Relaxed structures from a DFT study of ScAl2 (Fd-3m)

They can include metastable forms and reference structures, such as a clean host or a free molecule. Learned potentials proposed many of the starting structures, and made any amorphous part.

A crystal (ScAl2), relaxed in rev-vdW-DF2:
{"group": "Fd-3m", "origin": 2, "cell": {"a": 7.558}, "sites": [["Al", "16c", 0, 0, 0], ["Sc", "8b", 0.125, 0.125, 0.625]]}
